Relaxed structures from a DFT study of Co on Al's site in AlAs (F-43m)

They can include metastable forms and reference structures, such as a clean host or a free molecule. Learned potentials proposed many of the starting structures, and made any amorphous part.

The perfect supercell (256 Al and 256 As atoms), relaxed in r2SCAN:
512
Lattice="0 0 -22.7147 0 -22.7147 0 -22.7147 0 0" pbc="T T T"
As -18.456 -21.295 -21.295
As -12.777 -21.295 -21.295
As -7.099 -21.295 -21.295
As -1.42 -21.295 -21.295
As -21.295 -18.456 -21.295
As -15.617 -18.456 -21.295
As -9.938 -18.455 -21.295
As -4.259 -18.455 -21.295
As -18.456 -15.616 -21.295
As -12.777 -15.616 -21.295
As -7.099 -15.616 -21.295
As -1.42 -15.616 -21.295
As -21.295 -12.777 -21.295
As -15.617 -12.777 -21.295
As -9.938 -12.777 -21.295
As -4.259 -12.777 -21.295
As -18.456 -9.937 -21.295
As -12.777 -9.937 -21.295
As -7.099 -9.937 -21.295
As -1.42 -9.937 -21.295
As -21.295 -7.098 -21.295
As -15.617 -7.098 -21.295
As -9.938 -7.098 -21.295
As -4.259 -7.098 -21.295
As -18.456 -4.259 -21.295
As -12.777 -4.259 -21.295
As -7.099 -4.259 -21.295
As -1.42 -4.259 -21.295
As -21.295 -1.419 -21.295
As -15.617 -1.419 -21.295
As -9.938 -1.419 -21.295
As -4.259 -1.419 -21.295
Al -17.036 -19.875 -19.876
Al -11.358 -19.875 -19.876
Al -5.679 -19.875 -19.876
Al 0 -19.875 -19.876
Al -19.876 -17.036 -19.876
Al -14.197 -17.036 -19.875
Al -8.518 -17.036 -19.876
Al -2.84 -17.036 -19.876
Al -17.036 -14.197 -19.875
Al -11.358 -14.197 -19.875
Al -5.679 -14.197 -19.876
Al 0 -14.197 -19.875
Al -19.876 -11.357 -19.875
Al -14.197 -11.357 -19.875
Al -8.518 -11.357 -19.876
Al -2.84 -11.357 -19.876
Al -17.036 -8.518 -19.875
Al -11.358 -8.518 -19.876
Al -5.679 -8.518 -19.876
Al 0 -8.518 -19.876
Al -19.876 -5.679 -19.876
Al -14.197 -5.679 -19.876
Al -8.518 -5.678 -19.876
Al -2.84 -5.678 -19.876
Al -17.036 -2.839 -19.876
Al -11.358 -2.839 -19.876
Al -5.679 -2.839 -19.876
Al 0 -2.839 -19.876
Al -19.876 0 -19.876
Al -14.197 0 -19.876
Al -8.518 0 -19.876
Al -2.84 0 -19.876
As -21.295 -21.295 -18.456
As -15.617 -21.295 -18.456
As -9.938 -21.295 -18.456
As -4.259 -21.295 -18.456
As -18.456 -18.455 -18.456
As -12.777 -18.456 -18.456
As -7.099 -18.455 -18.456
As -1.42 -18.456 -18.456
As -21.295 -15.616 -18.456
As -15.617 -15.616 -18.456
As -9.938 -15.616 -18.456
As -4.259 -15.616 -18.456
As -18.456 -12.777 -18.456
As -12.777 -12.777 -18.456
As -7.099 -12.777 -18.456
As -1.42 -12.777 -18.456
As -21.295 -9.937 -18.456
As -15.617 -9.937 -18.456
As -9.938 -9.937 -18.456
As -4.259 -9.937 -18.456
As -18.456 -7.098 -18.456
As -12.777 -7.098 -18.456
As -7.099 -7.098 -18.456
As -1.42 -7.098 -18.456
As -21.295 -4.259 -18.456
As -15.617 -4.259 -18.456
As -9.938 -4.259 -18.456
As -4.259 -4.259 -18.456
As -18.456 -1.419 -18.456
As -12.777 -1.419 -18.456
As -7.099 -1.419 -18.456
As -1.42 -1.419 -18.456
Al -19.876 -19.875 -17.036
Al -14.197 -19.875 -17.036
Al -8.518 -19.875 -17.036
Al -2.84 -19.875 -17.036
Al -17.036 -17.036 -17.036
Al -11.358 -17.036 -17.036
Al -5.679 -17.036 -17.036
Al 0 -17.036 -17.036
Al -19.876 -14.197 -17.036
Al -14.197 -14.197 -17.036
Al -8.518 -14.197 -17.036
Al -2.84 -14.197 -17.036
Al -17.036 -11.357 -17.036
Al -11.358 -11.357 -17.036
Al -5.679 -11.357 -17.036
Al 0 -11.357 -17.036
Al -19.876 -8.518 -17.036
Al -14.197 -8.518 -17.036
Al -8.518 -8.518 -17.036
Al -2.84 -8.518 -17.036
Al -17.036 -5.678 -17.036
Al -11.358 -5.679 -17.036
Al -5.679 -5.678 -17.036
Al 0 -5.678 -17.036
Al -19.876 -2.839 -17.036
Al -14.197 -2.839 -17.036
Al -8.518 -2.839 -17.036
Al -2.84 -2.839 -17.036
Al -17.036 0 -17.036
Al -11.358 0 -17.036
Al -5.679 0 -17.036
Al 0 0 -17.036
As -18.456 -21.295 -15.617
As -12.777 -21.295 -15.617
As -7.099 -21.295 -15.617
As -1.42 -21.295 -15.617
As -21.295 -18.456 -15.617
As -15.617 -18.455 -15.617
As -9.938 -18.455 -15.617
As -4.259 -18.456 -15.617
As -18.456 -15.616 -15.617
As -12.777 -15.616 -15.617
As -7.099 -15.616 -15.617
As -1.42 -15.616 -15.617
As -21.295 -12.777 -15.617
As -15.617 -12.777 -15.617
As -9.938 -12.777 -15.617
As -4.259 -12.777 -15.617
As -18.456 -9.937 -15.617
As -12.777 -9.937 -15.617
As -7.099 -9.937 -15.617
As -1.42 -9.937 -15.617
As -21.295 -7.098 -15.617
As -15.617 -7.098 -15.617
As -9.938 -7.098 -15.617
As -4.259 -7.098 -15.617
As -18.456 -4.259 -15.617
As -12.777 -4.259 -15.617
As -7.099 -4.259 -15.617
As -1.42 -4.259 -15.617
As -21.295 -1.419 -15.617
As -15.617 -1.419 -15.617
As -9.938 -1.419 -15.617
As -4.259 -1.419 -15.617
Al -17.036 -19.875 -14.197
Al -11.358 -19.875 -14.197
Al -5.679 -19.875 -14.197
Al 0 -19.875 -14.197
Al -19.876 -17.036 -14.197
Al -14.197 -17.036 -14.197
Al -8.518 -17.036 -14.197
Al -2.84 -17.036 -14.197
Al -17.036 -14.196 -14.197
Al -11.358 -14.196 -14.197
Al -5.679 -14.197 -14.197
Al 0 -14.197 -14.197
Al -19.876 -11.357 -14.197
Al -14.197 -11.357 -14.197
Al -8.518 -11.357 -14.197
Al -2.84 -11.357 -14.197
Al -17.036 -8.518 -14.197
Al -11.358 -8.518 -14.197
Al -5.679 -8.518 -14.197
Al 0 -8.518 -14.197
Al -19.876 -5.679 -14.197
Al -14.197 -5.679 -14.197
Al -8.518 -5.678 -14.197
Al -2.84 -5.678 -14.197
Al -17.036 -2.839 -14.197
Al -11.358 -2.839 -14.197
Al -5.679 -2.839 -14.197
Al 0 -2.839 -14.197
Al -19.876 0 -14.197
Al -14.197 0 -14.197
Al -8.518 0 -14.197
Al -2.84 0 -14.197
As -21.295 -21.295 -12.777
As -15.617 -21.295 -12.777
As -9.938 -21.295 -12.777
As -4.259 -21.295 -12.777
As -18.456 -18.455 -12.777
As -12.777 -18.455 -12.777
As -7.099 -18.455 -12.777
As -1.42 -18.456 -12.777
As -21.295 -15.616 -12.777
As -15.617 -15.616 -12.777
As -9.938 -15.616 -12.777
As -4.259 -15.616 -12.777
As -18.456 -12.777 -12.777
As -12.777 -12.777 -12.777
As -7.099 -12.777 -12.777
As -1.42 -12.777 -12.777
As -21.295 -9.937 -12.777
As -15.617 -9.937 -12.777
As -9.938 -9.937 -12.777
As -4.259 -9.937 -12.777
As -18.456 -7.098 -12.777
As -12.777 -7.098 -12.777
As -7.099 -7.098 -12.777
As -1.42 -7.098 -12.777
As -21.295 -4.259 -12.777
As -15.617 -4.259 -12.777
As -9.938 -4.259 -12.777
As -4.259 -4.259 -12.777
As -18.456 -1.419 -12.777
As -12.777 -1.419 -12.777
As -7.099 -1.419 -12.777
As -1.42 -1.419 -12.777
Al -19.876 -19.875 -11.358
Al -14.197 -19.875 -11.357
Al -8.518 -19.875 -11.358
Al -2.84 -19.875 -11.358
Al -17.036 -17.036 -11.357
Al -11.358 -17.036 -11.357
Al -5.679 -17.036 -11.358
Al 0 -17.036 -11.358
Al -19.876 -14.197 -11.357
Al -14.197 -14.196 -11.357
Al -8.518 -14.197 -11.358
Al -2.84 -14.197 -11.358
Al -17.036 -11.357 -11.357
Al -11.358 -11.357 -11.357
Al -5.679 -11.357 -11.358
Al 0 -11.357 -11.358
Al -19.876 -8.518 -11.357
Al -14.197 -8.518 -11.357
Al -8.518 -8.518 -11.358
Al -2.84 -8.518 -11.358
Al -17.036 -5.678 -11.357
Al -11.358 -5.678 -11.357
Al -5.679 -5.678 -11.358
Al 0 -5.678 -11.357
Al -19.876 -2.839 -11.358
Al -14.197 -2.839 -11.357
Al -8.518 -2.839 -11.358
Al -2.84 -2.839 -11.358
Al -17.036 0 -11.358
Al -11.358 0 -11.358
Al -5.679 0 -11.358
Al 0 0 -11.358
As -18.456 -21.295 -9.938
As -12.777 -21.295 -9.938
As -7.099 -21.295 -9.938
As -1.42 -21.295 -9.938
As -21.295 -18.455 -9.938
As -15.617 -18.455 -9.938
As -9.938 -18.455 -9.938
As -4.259 -18.455 -9.938
As -18.456 -15.616 -9.938
As -12.777 -15.616 -9.938
As -7.099 -15.616 -9.938
As -1.42 -15.616 -9.938
As -21.295 -12.777 -9.938
As -15.617 -12.777 -9.938
As -9.938 -12.777 -9.938
As -4.259 -12.777 -9.938
As -18.456 -9.937 -9.938
As -12.777 -9.937 -9.938
As -7.099 -9.937 -9.938
As -1.42 -9.937 -9.938
As -21.295 -7.098 -9.938
As -15.617 -7.098 -9.938
As -9.938 -7.098 -9.938
As -4.259 -7.098 -9.938
As -18.456 -4.259 -9.938
As -12.777 -4.259 -9.938
As -7.099 -4.259 -9.938
As -1.42 -4.259 -9.938
As -21.295 -1.419 -9.938
As -15.617 -1.419 -9.938
As -9.938 -1.419 -9.938
As -4.259 -1.419 -9.938
Al -17.036 -19.875 -8.518
Al -11.358 -19.875 -8.518
Al -5.679 -19.875 -8.518
Al 0 -19.875 -8.518
Al -19.876 -17.036 -8.518
Al -14.197 -17.036 -8.518
Al -8.518 -17.036 -8.518
Al -2.84 -17.036 -8.518
Al -17.036 -14.196 -8.518
Al -11.358 -14.197 -8.518
Al -5.679 -14.197 -8.518
Al 0 -14.197 -8.518
Al -19.876 -11.357 -8.518
Al -14.197 -11.357 -8.518
Al -8.518 -11.357 -8.518
Al -2.84 -11.357 -8.518
Al -17.036 -8.518 -8.518
Al -11.358 -8.518 -8.518
Al -5.679 -8.518 -8.518
Al 0 -8.518 -8.518
Al -19.876 -5.679 -8.518
Al -14.197 -5.679 -8.518
Al -8.518 -5.678 -8.518
Al -2.84 -5.678 -8.518
Al -17.036 -2.839 -8.518
Al -11.358 -2.839 -8.518
Al -5.679 -2.839 -8.518
Al 0 -2.839 -8.518
Al -19.876 0 -8.518
Al -14.197 0 -8.518
Al -8.518 0 -8.518
Al -2.84 0 -8.518
As -21.295 -21.295 -7.099
As -15.617 -21.295 -7.099
As -9.938 -21.295 -7.099
As -4.259 -21.295 -7.099
As -18.456 -18.455 -7.099
As -12.777 -18.455 -7.099
As -7.099 -18.455 -7.099
As -1.42 -18.455 -7.099
As -21.295 -15.616 -7.099
As -15.617 -15.616 -7.099
As -9.938 -15.616 -7.099
As -4.259 -15.616 -7.099
As -18.456 -12.777 -7.098
As -12.777 -12.777 -7.098
As -7.099 -12.777 -7.099
As -1.42 -12.777 -7.099
As -21.295 -9.937 -7.099
As -15.617 -9.937 -7.099
As -9.938 -9.937 -7.099
As -4.259 -9.937 -7.099
As -18.456 -7.098 -7.099
As -12.777 -7.098 -7.099
As -7.099 -7.098 -7.099
As -1.42 -7.098 -7.099
As -21.295 -4.259 -7.099
As -15.617 -4.259 -7.099
As -9.938 -4.259 -7.099
As -4.259 -4.259 -7.099
As -18.456 -1.419 -7.099
As -12.777 -1.419 -7.099
As -7.099 -1.419 -7.099
As -1.42 -1.419 -7.099
Al -19.876 -19.875 -5.679
Al -14.197 -19.875 -5.679
Al -8.518 -19.875 -5.679
Al -2.84 -19.875 -5.679
Al -17.036 -17.036 -5.679
Al -11.358 -17.036 -5.679
Al -5.679 -17.036 -5.679
Al 0 -17.036 -5.679
Al -19.876 -14.197 -5.679
Al -14.197 -14.197 -5.679
Al -8.518 -14.197 -5.679
Al -2.84 -14.197 -5.679
Al -17.036 -11.357 -5.679
Al -11.358 -11.357 -5.679
Al -5.679 -11.357 -5.679
Al 0 -11.357 -5.679
Al -19.876 -8.518 -5.679
Al -14.197 -8.518 -5.679
Al -8.518 -8.518 -5.679
Al -2.84 -8.518 -5.679
Al -17.036 -5.679 -5.679
Al -11.358 -5.678 -5.679
Al -5.679 -5.678 -5.679
Al 0 -5.678 -5.679
Al -19.876 -2.839 -5.679
Al -14.197 -2.839 -5.679
Al -8.518 -2.839 -5.679
Al -2.84 -2.839 -5.679
Al -17.036 0 -5.679
Al -11.358 0 -5.679
Al -5.679 0 -5.679
Al 0 0 -5.679
As -18.456 -21.295 -4.259
As -12.777 -21.295 -4.259
As -7.099 -21.295 -4.259
As -1.42 -21.295 -4.259
As -21.295 -18.455 -4.259
As -15.617 -18.455 -4.259
As -9.938 -18.455 -4.259
As -4.259 -18.455 -4.259
As -18.456 -15.616 -4.259
As -12.777 -15.616 -4.259
As -7.099 -15.616 -4.259
As -1.42 -15.616 -4.259
As -21.295 -12.777 -4.259
As -15.617 -12.777 -4.259
As -9.938 -12.777 -4.259
As -4.259 -12.777 -4.259
As -18.456 -9.937 -4.259
As -12.777 -9.937 -4.259
As -7.099 -9.937 -4.259
As -1.42 -9.937 -4.259
As -21.295 -7.098 -4.259
As -15.617 -7.098 -4.259
As -9.938 -7.098 -4.259
As -4.259 -7.098 -4.259
As -18.456 -4.259 -4.259
As -12.777 -4.259 -4.259
As -7.099 -4.259 -4.259
As -1.42 -4.259 -4.259
As -21.295 -1.419 -4.259
As -15.617 -1.419 -4.259
As -9.938 -1.419 -4.259
As -4.259 -1.419 -4.259
Al -17.036 -19.875 -2.839
Al -11.358 -19.875 -2.84
Al -5.679 -19.875 -2.84
Al 0 -19.875 -2.84
Al -19.876 -17.036 -2.839
Al -14.197 -17.036 -2.839
Al -8.518 -17.036 -2.84
Al -2.84 -17.036 -2.839
Al -17.036 -14.197 -2.839
Al -11.358 -14.197 -2.839
Al -5.679 -14.197 -2.839
Al 0 -14.197 -2.839
Al -19.876 -11.357 -2.839
Al -14.197 -11.357 -2.839
Al -8.518 -11.357 -2.839
Al -2.84 -11.357 -2.839
Al -17.036 -8.518 -2.839
Al -11.358 -8.518 -2.839
Al -5.679 -8.518 -2.839
Al 0 -8.518 -2.839
Al -19.876 -5.679 -2.839
Al -14.197 -5.679 -2.839
Al -8.518 -5.678 -2.839
Al -2.84 -5.678 -2.839
Al -17.036 -2.839 -2.839
Al -11.358 -2.839 -2.84
Al -5.679 -2.839 -2.84
Al 0 -2.839 -2.84
Al -19.876 0 -2.84
Al -14.197 0 -2.839
Al -8.518 0 -2.84
Al -2.84 0 -2.84
As -21.295 -21.295 -1.42
As -15.617 -21.295 -1.42
As -9.938 -21.295 -1.42
As -4.259 -21.295 -1.42
As -18.456 -18.456 -1.42
As -12.777 -18.455 -1.42
As -7.099 -18.455 -1.42
As -1.42 -18.455 -1.42
As -21.295 -15.616 -1.42
As -15.617 -15.616 -1.42
As -9.938 -15.616 -1.42
As -4.259 -15.616 -1.42
As -18.456 -12.777 -1.42
As -12.777 -12.777 -1.42
As -7.099 -12.777 -1.42
As -1.42 -12.777 -1.42
As -21.295 -9.937 -1.42
As -15.617 -9.937 -1.42
As -9.938 -9.937 -1.42
As -4.259 -9.937 -1.42
As -18.456 -7.098 -1.42
As -12.777 -7.098 -1.42
As -7.099 -7.098 -1.42
As -1.42 -7.098 -1.42
As -21.295 -4.259 -1.42
As -15.617 -4.259 -1.42
As -9.938 -4.259 -1.42
As -4.259 -4.259 -1.42
As -18.456 -1.419 -1.42
As -12.777 -1.419 -1.42
As -7.099 -1.419 -1.42
As -1.42 -1.419 -1.42
Al -19.876 -19.875 0
Al -14.197 -19.875 0
Al -8.518 -19.875 0
Al -2.84 -19.875 0
Al -17.036 -17.036 0
Al -11.358 -17.036 0
Al -5.679 -17.036 0
Al 0 -17.036 0
Al -19.876 -14.197 0
Al -14.197 -14.197 0
Al -8.518 -14.197 0
Al -2.84 -14.197 0
Al -17.036 -11.357 0
Al -11.358 -11.357 0
Al -5.679 -11.357 0
Al 0 -11.357 0
Al -19.876 -8.518 0
Al -14.197 -8.518 0
Al -8.518 -8.518 0
Al -2.84 -8.518 0
Al -17.036 -5.679 0
Al -11.358 -5.679 0
Al -5.679 -5.678 0
Al 0 -5.679 0
Al -19.876 -2.839 0
Al -14.197 -2.839 0
Al -8.518 -2.839 0
Al -2.84 -2.839 0
Al -17.036 0 0
Al -11.358 0 0
Al -5.679 0 0
Al 0 0 0
